Relaxed structures: Fm-3m NaBr(110) on P63/mmc WSe2(0001)

4 cells of NaBr(110) on 10 of WSe2(0001), with [001] along [1-100]; the film is strained by −1.0% and −3.0% in the plane and +1.3% along its normal. The learned potential PET-MAD placed the film on the substrate, for up to three pairs of terminations. DFT then relaxed up to 6 Å on each side of the interface, with the rest of the substrate held and the rest of the film rigid, and the same atoms of each slab alone.

The interface (36 Br, 36 Na, 80 Se and 40 W atoms), relaxed in r2SCAN+rVV10:
192
Lattice="0 5.7146 0 -16.4966 0 0 0 0 57.6" pbc="T T F"
Se -14.841 0.946 7.193
Se -11.541 0.946 7.193
Se -8.242 0.946 7.193
Se -4.942 0.946 7.193
Se -1.643 0.946 7.193
Se -16.49 3.803 7.193
Se -13.191 3.803 7.193
Se -9.892 3.803 7.193
Se -6.592 3.803 7.193
Se -3.293 3.803 7.193
W -16.493 1.898 8.856
W -13.194 1.898 8.856
W -9.894 1.898 8.856
W -6.595 1.898 8.856
W -3.296 1.898 8.856
W -14.843 4.755 8.856
W -11.544 4.755 8.856
W -8.245 4.755 8.856
W -4.945 4.755 8.856
W -1.646 4.755 8.856
Se -14.843 0.945 10.517
Se -11.544 0.945 10.517
Se -8.245 0.945 10.517
Se -4.945 0.945 10.517
Se -1.646 0.945 10.517
Se -16.493 3.803 10.517
Se -13.193 3.803 10.517
Se -9.894 3.803 10.517
Se -6.595 3.803 10.517
Se -3.296 3.803 10.517
Se -13.197 1.905 13.833
Se -9.898 1.905 13.833
Se -6.599 1.905 13.833
Se -3.299 1.905 13.833
Se 0 1.905 13.833
Se -14.847 4.762 13.833
Se -11.548 4.762 13.833
Se -8.248 4.762 13.833
Se -4.949 4.762 13.833
Se -1.65 4.762 13.833
W -14.847 0.952 15.499
W -11.548 0.952 15.499
W -8.248 0.952 15.499
W -4.949 0.952 15.499
W -1.65 0.952 15.499
W -13.197 3.81 15.499
W -9.898 3.81 15.499
W -6.599 3.81 15.499
W -3.299 3.81 15.499
W 0 3.81 15.499
Se -13.197 1.905 17.165
Se -9.898 1.905 17.165
Se -6.599 1.905 17.165
Se -3.299 1.905 17.165
Se 0 1.905 17.165
Se -14.847 4.762 17.165
Se -11.548 4.762 17.165
Se -8.248 4.762 17.165
Se -4.949 4.762 17.165
Se -1.65 4.762 17.165
Se -14.847 0.952 20.374
Se -11.548 0.952 20.374
Se -8.248 0.952 20.374
Se -4.949 0.952 20.374
Se -1.65 0.952 20.374
Se -13.197 3.81 20.374
Se -9.898 3.81 20.374
Se -6.599 3.81 20.374
Se -3.299 3.81 20.374
Se 0 3.81 20.374
W -13.197 1.905 22.04
W -9.898 1.905 22.04
W -6.599 1.905 22.04
W -3.299 1.905 22.04
W 0 1.905 22.04
W -14.847 4.762 22.04
W -11.548 4.762 22.04
W -8.248 4.762 22.04
W -4.949 4.762 22.04
W -1.65 4.762 22.04
Se -14.847 0.952 23.707
Se -11.548 0.952 23.707
Se -8.248 0.952 23.707
Se -4.949 0.952 23.707
Se -1.65 0.952 23.707
Se -13.197 3.81 23.707
Se -9.898 3.81 23.707
Se -6.599 3.81 23.707
Se -3.299 3.81 23.707
Se 0 3.81 23.707
Se -13.198 1.888 26.978
Se -9.897 1.895 26.983
Se -6.598 1.905 26.992
Se -3.302 1.903 26.992
Se -0.004 1.893 26.983
Se -14.849 4.733 26.985
Se -11.547 4.735 26.985
Se -1.653 4.746 26.994
Se -8.247 4.75 26.995
Se -4.95 4.757 27.001
W -14.848 0.927 28.637
W -11.549 0.929 28.638
W -1.651 0.942 28.649
W -8.249 0.947 28.651
W -4.95 0.955 28.658
W -13.198 3.788 28.658
W -9.9 3.795 28.662
W -6.6 3.803 28.669
W -3.3 3.801 28.668
W -0.001 3.792 28.661
Se -16.486 1.876 30.31
Se -13.2 1.869 30.303
Se -9.912 1.88 30.314
Se -6.606 1.895 30.331
Se -3.291 1.892 30.329
Se -14.847 4.746 30.324
Se -11.55 4.749 30.323
Se -8.252 4.764 30.322
Se -4.95 4.771 30.323
Se -1.649 4.76 30.323
Br -8.957 3.248 33.526
Br -4.843 3.173 33.516
Br -0.721 3.291 33.528
Br -13.087 3.361 33.533
Na -4.84 0.32 33.585
Na -8.955 0.393 33.578
Na -0.724 0.435 33.574
Na -13.086 0.5 33.62
Br -15.161 0.448 35.59
Br -11.014 0.434 35.593
Br -6.899 0.373 35.588
Br -2.779 0.387 35.586
Na -6.899 3.23 35.558
Na -2.782 3.244 35.556
Na -15.156 3.306 35.557
Na -11.02 3.292 35.557
Na -13.088 0.422 37.717
Na -8.959 0.406 37.721
Na -4.838 0.396 37.717
Na -0.718 0.411 37.719
Br -13.087 3.28 37.704
Br -8.961 3.264 37.708
Br -4.839 3.253 37.706
Br -0.717 3.269 37.708
Br -15.149 0.409 39.816
Br -11.025 0.409 39.816
Br -6.901 0.409 39.816
Br -2.777 0.409 39.816
Na -15.149 3.266 39.816
Na -11.025 3.266 39.816
Na -6.901 3.266 39.816
Na -2.777 3.266 39.816
Na -13.087 0.409 41.926
Na -8.963 0.409 41.926
Na -4.839 0.409 41.926
Na -0.715 0.409 41.926
Br -13.087 3.266 41.926
Br -8.963 3.266 41.926
Br -4.839 3.266 41.926
Br -0.715 3.266 41.926
Br -15.149 0.409 44.036
Br -11.025 0.409 44.036
Br -6.901 0.409 44.036
Br -2.777 0.409 44.036
Na -15.149 3.266 44.036
Na -11.025 3.266 44.036
Na -6.901 3.266 44.036
Na -2.777 3.266 44.036
Na -13.089 0.408 46.104
Na -8.965 0.408 46.104
Na -4.841 0.408 46.104
Na -0.717 0.408 46.104
Br -13.084 3.264 46.166
Br -8.96 3.264 46.166
Br -4.836 3.264 46.166
Br -0.712 3.264 46.166
Br -15.151 0.407 48.209
Br -11.027 0.407 48.209
Br -6.903 0.407 48.209
Br -2.779 0.407 48.209
Na -15.141 3.265 48.359
Na -11.017 3.265 48.359
Na -6.893 3.265 48.359
Na -2.769 3.265 48.359
Na -13.093 0.407 50.178
Na -8.969 0.407 50.178
Na -4.845 0.407 50.178
Na -0.721 0.407 50.178
Br -13.079 3.264 50.427
Br -8.955 3.264 50.427
Br -4.831 3.264 50.427
Br -0.707 3.264 50.427

The strained slab of Fm-3m NaBr(110) alone (36 Br and 36 Na atoms), relaxed in r2SCAN+rVV10:
72
Lattice="0 5.7146 0 -16.4966 0 0 0 0 30.24" pbc="T T F"
Br -13.082 3.26 6.62
Br -8.959 3.257 6.621
Br -4.833 3.268 6.62
Br -0.715 3.258 6.625
Na -13.088 0.404 6.868
Na -8.967 0.4 6.87
Na -4.841 0.411 6.871
Na -0.721 0.402 6.869
Na -15.147 3.261 8.683
Na -11.021 3.261 8.691
Na -6.896 3.265 8.682
Na -2.773 3.266 8.695
Br -15.149 0.402 8.835
Br -11.025 0.402 8.839
Br -6.901 0.405 8.838
Br -2.777 0.406 8.843
Na -13.087 0.405 10.938
Na -8.963 0.407 10.94
Na -4.841 0.406 10.941
Na -0.712 0.407 10.94
Br -13.084 3.261 10.883
Br -8.96 3.262 10.884
Br -4.836 3.262 10.884
Br -0.71 3.263 10.886
Br -15.148 0.408 13.01
Br -11.023 0.408 13.01
Br -6.899 0.408 13.01
Br -2.775 0.408 13.01
Na -15.148 3.265 13.01
Na -11.023 3.265 13.01
Na -6.899 3.265 13.01
Na -2.775 3.265 13.01
Na -13.085 0.408 15.12
Na -8.961 0.408 15.12
Na -4.837 0.408 15.12
Na -0.713 0.408 15.12
Br -13.085 3.265 15.12
Br -8.961 3.265 15.12
Br -4.837 3.265 15.12
Br -0.713 3.265 15.12
Br -15.148 0.408 17.23
Br -11.023 0.408 17.23
Br -6.899 0.408 17.23
Br -2.775 0.408 17.23
Na -15.148 3.265 17.23
Na -11.023 3.265 17.23
Na -6.899 3.265 17.23
Na -2.775 3.265 17.23
Na -13.088 0.407 19.298
Na -8.963 0.407 19.298
Na -4.839 0.407 19.298
Na -0.715 0.407 19.298
Br -13.083 3.263 19.359
Br -8.959 3.263 19.359
Br -4.834 3.263 19.359
Br -0.71 3.263 19.359
Br -15.15 0.406 21.402
Br -11.026 0.406 21.402
Br -6.902 0.406 21.402
Br -2.777 0.406 21.402
Na -15.14 3.264 21.553
Na -11.015 3.264 21.553
Na -6.891 3.264 21.553
Na -2.767 3.264 21.553
Na -13.091 0.406 23.372
Na -8.967 0.406 23.372
Na -4.843 0.406 23.372
Na -0.719 0.406 23.372
Br -13.078 3.263 23.621
Br -8.953 3.263 23.621
Br -4.829 3.263 23.621
Br -0.705 3.263 23.621
